Relaxed point defects in Ba7SrTi8O24 (I4mm)

Each is one defect in a periodic cell, named by the atoms that it adds and removes. Nearby atoms may have rearranged, and its site needn't be the most stable one. Unless it was free, the lattice is the bulk crystal's, which may come from another functional.

In in place of one Ti atom (Ba14InO48Sr2Ti15, charge -1), loosely relaxed in r2SCAN:
80
Lattice="3.9639 -3.9639 8.1763 -3.9639 3.9639 8.1763 -7.9278 -7.9278 0" pbc="T T T"
O -5.937 -5.936 0.035
Ti -5.974 -5.982 1.983
Ti -2.031 -2.034 2.053
O -2.01 -2.012 3.896
O -5.903 -5.907 3.95
Ba -0.008 0.002 4.021
Sr -3.996 -3.997 4.078
O -5.947 -7.93 6.001
O -7.917 -5.953 5.996
O -3.959 -5.903 5.984
O -5.903 -3.968 5.986
O -2.001 -3.947 5.97
O -3.943 -2.013 5.967
O -0.016 -1.995 5.977
O -1.99 -0.021 5.978
Ti -5.951 -5.929 6.076
Ti -2.004 -5.923 6.136
Ti -5.925 -1.983 6.133
Ti -1.994 -1.991 6.125
Ti 1.975 -1.985 6.129
Ti -2.006 1.976 6.131
O -5.935 -5.935 7.987
O -1.98 -5.916 8.006
O -5.918 -1.977 8.004
O -1.981 -1.982 7.991
O 1.968 -1.985 7.998
O -1.988 1.97 7.998
Ba -3.965 -7.927 8.113
Ba -7.931 -3.965 8.111
Ba -3.965 -3.962 8.126
Ba -0.007 -3.961 8.112
Ba -3.957 -0.008 8.114
Ba -0.01 -0.002 8.088
O -3.955 -9.88 10.137
O -5.94 -7.905 10.067
O -1.939 -7.885 10.141
O -7.908 -5.934 10.068
O -3.927 -5.93 10.1
O 0.026 -5.933 10.078
O -9.886 -3.95 10.141
O -5.933 -3.927 10.101
O -1.955 -3.921 10.122
O 1.99 -3.933 10.097
O -7.889 -1.938 10.135
O -3.928 -1.949 10.117
O 0.016 -1.935 10.101
O -5.939 0.03 10.08
O -1.94 0.023 10.108
O -3.937 1.994 10.096
Ti -6 -6 10.181
Ti -2 -5.999 10.24
Ti -5.991 -2.003 10.241
Ti -1.997 -2.005 10.239
Ti 1.938 -2.01 10.233
Ti -2.007 1.929 10.232
O -5.979 -5.977 12.024
O -1.928 -5.963 12.09
O 1.938 -1.955 12.078
O -5.965 -1.924 12.088
O -1.938 -1.942 12.095
O -1.962 1.943 12.079
Ba -3.955 -7.958 12.187
Ba -7.95 -3.952 12.19
Ba -3.963 -3.955 12.196
Ba 0.002 -3.977 12.208
Ba -3.976 -0.009 12.209
Sr -0.041 -0.041 12.259
O -5.978 -8.048 14.142
O -8.047 -5.993 14.135
O -3.839 -5.953 14.159
In -5.95 -5.948 14.227
O -1.953 -3.958 14.178
O -5.95 -3.841 14.16
O -3.944 -1.965 14.174
O -0.005 -1.978 14.157
O -1.974 -0.019 14.161
Ti -1.989 -1.971 14.308
O -1.972 -1.975 16.171
Ba -3.974 -3.967 16.287
Ba -0.004 0 16.305

In in place of one Ti atom (Ba14InO48Sr2Ti15, charge +1), relaxed in r2SCAN:
80
Lattice="3.9639 -3.9639 8.1763 -3.9639 3.9639 8.1763 -7.9278 -7.9278 0" pbc="T T T"
Ti -5.827 -5.863 1.98
O -5.838 -3.994 1.952
Ti -2.024 -2.093 2.078
O -5.916 -5.949 3.906
O -2.011 -2.036 3.913
Ba -7.903 -7.907 4.026
Ba -7.877 -3.997 4.039
Sr -3.963 -3.993 4.091
O -3.95 -5.926 5.942
O -1.997 0.015 5.93
O -5.924 -7.95 5.973
O -7.932 -5.94 5.962
O -5.906 -3.982 5.964
O -1.998 -3.96 5.969
O -3.951 -2.022 5.96
O 0.008 -1.988 5.98
Ti -5.931 -9.9 6.144
Ti -1.961 -5.957 6.112
Ti -9.907 -5.939 6.122
Ti -5.897 -5.937 6.065
Ti -5.917 -1.99 6.123
Ti -1.995 -2.016 6.089
O -5.905 -5.982 7.94
O -1.994 -1.989 7.946
Ba -0.072 -0.024 7.94
Ba -3.868 -7.956 8.037
O -1.945 -5.93 7.959
O -5.906 -1.973 7.967
O -2.002 1.967 7.955
O -5.961 -9.841 8.051
Ba -7.921 -3.951 8.074
Ba -0.016 -3.976 8.083
Ba -3.906 -3.938 8.095
Ba -3.944 -0.018 8.096
O -0.004 -2.026 10.019
O -4.071 -9.789 10.085
O -7.979 -6.07 10.059
O -3.784 -6.091 10.078
O 0.044 -5.951 10.086
In -5.783 -5.846 10.142
O -9.841 -4.076 10.114
O -1.972 -3.992 10.123
O 2.016 -3.986 10.128
O -5.94 -3.821 10.081
O -7.914 -1.968 10.113
O -3.95 -1.959 10.118
O -5.955 0.009 10.094
O -1.981 -0.022 10.076
O -3.974 1.956 10.12
Ti 1.968 -2.187 10.169
Ti -1.909 -1.917 10.243
O -7.197 -7.369 10.28
Ti -1.91 -5.912 10.26
Ti -5.878 -1.965 10.259
Ti -2.1 1.954 10.273
O -6.036 -9.762 11.995
O -1.902 -5.978 12.108
O -5.953 -1.932 12.106
O -1.911 -1.93 12.088
O -1.962 1.912 12.119
Ba -7.918 -3.972 12.196
Ba 0.002 -3.951 12.224
Ba -3.906 -3.937 12.234
Ba -3.939 -0.021 12.243
O -5.906 -5.939 12.3
Sr -0.059 -0.037 12.473
O -5.958 -7.931 14.198
O -7.937 -5.975 14.21
Ti -5.913 -5.972 14.195
O -3.93 -5.964 14.21
O -1.958 -3.961 14.172
O -5.94 -3.949 14.21
O -3.941 -1.985 14.158
O -0.007 -1.956 14.171
O -1.969 0.005 14.233
Ti -1.96 -1.981 14.351
O -1.966 -1.988 16.193
Ba -7.876 -7.913 16.301
O -5.924 -5.964 16.261
Ba -3.953 -3.982 16.258

Al in place of one Ti atom (AlBa14O48Sr2Ti15, charge +1), loosely relaxed in r2SCAN:
80
Lattice="3.9639 -3.9639 8.1763 -3.9639 3.9639 8.1763 -7.9278 -7.9278 0" pbc="T T T"
O -5.997 -7.863 1.945
Ti -5.918 -5.951 2.093
Ti -1.993 -2.083 2.086
O -2.016 -2.03 3.939
O -5.898 -5.921 3.956
Ba 0.024 -0.032 4.044
Sr -3.966 -3.958 4.074
O -5.916 -7.928 6.014
O -7.906 -5.947 6.012
O -3.964 -5.932 5.971
O -5.915 -3.977 5.989
O -1.999 -3.978 5.972
O -3.971 -2.011 5.97
O 0.024 -1.987 6
O -1.982 -0.014 5.999
Ti -5.924 -5.931 6.104
Ti -1.976 -5.917 6.101
Ti -5.925 -1.98 6.124
Ti -1.97 -1.973 6.114
Ti -1.999 1.996 6.118
Ti -5.923 -9.914 6.154
O -1.97 -5.963 7.948
O -5.925 -9.854 8.028
O -5.924 -5.925 8.048
O -5.962 -1.983 7.971
O -1.967 -1.975 7.972
O -2.014 1.986 7.967
Ba -7.929 -7.915 8.114
Ba -3.957 -7.904 8.128
Ba -0.002 -3.968 8.125
Ba -7.951 -3.93 8.08
Ba -3.917 -3.917 8.081
Ba -3.957 -0.001 8.13
Al -5.946 -5.744 9.885
O -3.936 -5.87 10.038
O -7.971 -5.824 9.962
O -4.018 -9.824 10.129
O -1.968 -7.908 10.123
O 0.018 -5.949 10.103
O -5.938 -3.943 10.112
O -1.938 -3.92 10.103
O 1.977 -3.933 10.142
O -7.938 -1.957 10.12
O -3.954 -1.963 10.106
O 0.046 -1.891 10.106
O -5.966 -0.009 10.108
O -1.943 0.024 10.098
O -4.003 1.988 10.109
Ti -9.818 -5.974 10.22
Ti -2.024 -5.973 10.236
Ti -5.953 -2.003 10.25
Ti -1.963 -1.984 10.236
Ti 1.974 -2.119 10.283
O -6.036 -7.54 10.472
O -6.072 -6.477 11.607
O -9.841 -5.97 12.082
O -1.971 -5.97 12.093
O -5.976 -1.956 12.087
O -1.953 -1.95 12.083
O 1.949 -1.961 12.123
Ba -3.939 -7.947 12.214
Ba -7.912 -4.004 12.186
Ba -3.961 -3.983 12.192
Ba -0.015 -3.993 12.207
Ba -3.939 0.011 12.197
Sr -0.061 -0.065 12.282
O -7.894 -5.992 14.127
O -4.013 -5.965 14.136
O -5.963 -4.031 14.11
O -3.964 -1.99 14.148
O -0.012 -1.965 14.143
O -5.972 -7.925 14.177
O -1.987 -3.971 14.17
O -1.962 0.009 14.187
Ti -1.975 -1.983 14.312
Ti -5.959 -5.965 14.434
O -5.964 -5.927 16.231
O -1.987 -1.984 16.159
Ba -3.957 -3.949 16.302
Ba -0.013 -0.023 16.322

Al in place of one Ti atom (AlBa35O120Sr5Ti39, charge -1), relaxed in r2SCAN:
200
Lattice="11.8916 3.9639 -8.1763 -3.9639 11.8916 -8.1763 11.8916 3.9639 8.1763" pbc="T T T"
O 7.927 13.862 -14.411
O 9.919 15.84 -14.408
O 5.911 13.837 -12.438
O 9.95 13.829 -12.434
Ba 7.929 11.893 -12.316
Ba 11.884 15.866 -12.323
O 9.919 7.931 -10.359
O 7.928 9.917 -10.359
O 11.891 9.939 -10.373
O 2.011 11.893 -10.373
O 5.921 11.891 -10.374
O 9.94 11.891 -10.371
O 3.973 13.846 -10.373
O 11.889 13.85 -10.375
O 7.933 13.866 -10.361
O 9.919 15.854 -10.365
O 13.865 15.862 -10.36
O 15.857 17.849 -10.356
Ti 5.938 9.919 -10.219
Ti 9.923 9.916 -10.215
Ti 13.86 13.844 -10.221
Ti 5.916 13.869 -10.221
Ti 9.912 13.866 -10.222
O 9.915 5.941 -8.363
O 1.989 9.914 -8.364
O 5.942 9.915 -8.365
O 9.913 9.916 -8.364
O 13.87 9.915 -8.361
O 1.986 13.872 -8.361
O 5.945 13.872 -8.364
O 9.915 13.875 -8.363
O 13.868 13.874 -8.364
O 17.841 17.842 -8.364
Ba 7.932 7.921 -8.248
Ba 11.911 7.909 -8.235
Ba -0.019 11.914 -8.235
Ba 3.961 11.899 -8.217
Ba 7.928 11.896 -8.232
Ba 11.896 11.891 -8.217
Ba 11.887 15.862 -8.231
Ba 15.853 15.856 -8.246
O 7.921 5.961 -6.254
O 1.965 7.927 -6.251
O 5.961 7.928 -6.253
O 9.888 7.929 -6.252
O 0.002 9.892 -6.254
O 7.927 9.895 -6.255
O 15.855 9.899 -6.252
O 7.93 13.892 -6.254
O 15.855 13.894 -6.253
O 13.888 15.859 -6.252
O 17.822 15.856 -6.256
O 15.852 17.821 -6.251
O 9.898 3.963 -6.236
O 3.961 5.954 -6.235
O 11.874 5.954 -6.231
Ti 13.888 5.959 -6.189
O 13.891 7.945 -6.243
O 3.965 9.902 -6.237
O 11.889 9.906 -6.236
O 1.978 11.893 -6.235
O 5.956 11.893 -6.236
O 9.901 11.897 -6.234
O 13.88 11.901 -6.236
O 17.829 11.895 -6.238
O 3.97 13.885 -6.236
O 11.889 13.887 -6.234
O 9.891 15.863 -6.238
Ti 5.962 5.959 -6.102
Ti 9.898 5.959 -6.103
Ti -1.965 9.898 -6.103
Ti 1.967 9.9 -6.105
Ti 5.962 9.897 -6.104
Ti 9.898 9.892 -6.106
Ti 13.887 9.896 -6.101
Ti 5.962 13.891 -6.102
Ti 9.896 13.888 -6.102
Ti 13.887 13.889 -6.102
Ti 17.825 13.889 -6.103
Ti 13.889 17.824 -6.103
Ti 17.827 17.825 -6.105
O 1.945 5.979 -4.257
O 5.981 5.983 -4.258
O 9.864 5.983 -4.257
O 13.909 5.982 -4.288
O 1.945 9.877 -4.262
O 5.984 9.874 -4.259
O 9.872 9.871 -4.263
O 13.907 9.884 -4.256
O 17.799 9.875 -4.262
O 5.985 13.913 -4.258
O 9.872 13.918 -4.256
O 13.91 13.915 -4.258
O 17.801 13.912 -4.259
O 13.906 17.802 -4.257
Ba 3.958 3.96 -4.135
Ba 7.926 3.961 -4.137
Ba 11.902 3.973 -4.149
Sr 0.006 7.927 -4.073
Ba 3.96 7.928 -4.138
Sr 7.931 7.929 -4.078
Ba 11.9 7.919 -4.147
Sr 15.841 7.914 -4.091
Ba 3.964 11.893 -4.142
Ba 7.933 11.894 -4.137
Ba 11.887 11.895 -4.138
Ba 15.856 11.893 -4.14
Ba 19.822 11.887 -4.139
Ba 11.887 15.864 -4.133
Sr 15.853 15.864 -4.074
O 3.95 1.976 -2.163
O 1.975 3.951 -2.163
O 5.954 3.968 -2.182
O 9.904 3.967 -2.184
O 3.966 5.956 -2.182
O 7.926 5.974 -2.195
O 11.889 5.955 -2.188
O 15.857 5.976 -2.204
O 1.953 7.938 -2.198
O 5.972 7.929 -2.198
O 9.881 7.924 -2.2
O 13.902 7.93 -2.205
O 17.805 7.927 -2.198
O 3.966 9.905 -2.183
O 7.926 9.878 -2.198
O 11.894 9.898 -2.183
O 15.851 9.883 -2.199
O 19.806 9.902 -2.181
O 5.957 11.893 -2.183
O 9.901 11.879 -2.181
O 13.881 11.895 -2.18
O 17.825 11.896 -2.182
O 7.926 13.903 -2.198
O 11.894 13.885 -2.183
O 15.855 13.906 -2.198
O 9.883 15.876 -2.176
Ti 13.884 5.956 -2.061
Al 1.973 1.974 -2.045
Ti 5.891 1.976 -2.041
Ti 1.975 5.892 -2.04
Ti 17.83 5.949 -2.045
Ti 5.952 5.953 -2.039
Ti 9.902 5.964 -2.045
Ti 5.956 9.901 -2.043
Ti 9.906 9.922 -2.043
Ti 13.891 9.902 -2.046
Ti 17.849 9.896 -2.044
Ti 21.878 9.9 -2.043
Ti 5.959 13.886 -2.04
Ti 13.881 13.888 -2.039
Ti 9.901 13.951 -2.043
O 5.952 5.953 -0.187
O 9.91 5.951 -0.187
O 13.877 5.951 -0.206
O 17.83 5.952 -0.187
O 5.95 9.906 -0.189
O 9.908 9.902 -0.185
O 13.877 9.903 -0.187
O 17.829 9.905 -0.186
O 9.906 13.879 -0.186
O 1.981 1.982 -0.131
Ba 3.945 3.947 -0.072
Ba 7.926 3.962 -0.058
Ba 11.897 3.97 -0.069
Ba 3.958 7.926 -0.057
Ba 11.898 7.923 -0.054
Ba 19.822 7.933 -0.058
Ba 7.935 11.896 -0.058
Ba 11.889 11.896 -0.073
Ba 15.856 11.89 -0.055
Ba 7.931 7.929 -0.038
Ba 15.85 7.924 -0.039
O 3.979 2.003 1.934
O 5.933 3.968 1.924
O 9.928 3.967 1.922
O 7.932 5.939 1.942
O 11.897 5.929 1.937
O 9.921 7.926 1.942
O 17.843 7.927 1.941
O 7.929 9.918 1.941
O 11.894 9.925 1.924
O 9.928 11.887 1.922
O 15.849 5.939 1.953
O 13.865 7.923 1.953
Ti 5.932 1.999 2.074
Ti 5.929 5.931 2.072
Ti 9.925 5.932 2.074
Ti 13.86 5.932 2.118
Ti 9.927 9.925 2.074
Ti 13.861 9.925 2.073
O 5.919 2.021 3.92
O 9.953 5.908 3.921
O 9.949 9.947 3.918
Ba 7.93 3.969 4.04
O 13.837 5.91 3.968
Ba 11.898 7.924 4.044
Sr 11.905 3.976 4.11
O 9.94 3.963 5.978
O 11.912 5.92 6
Ba 11.912 3.984 8.135
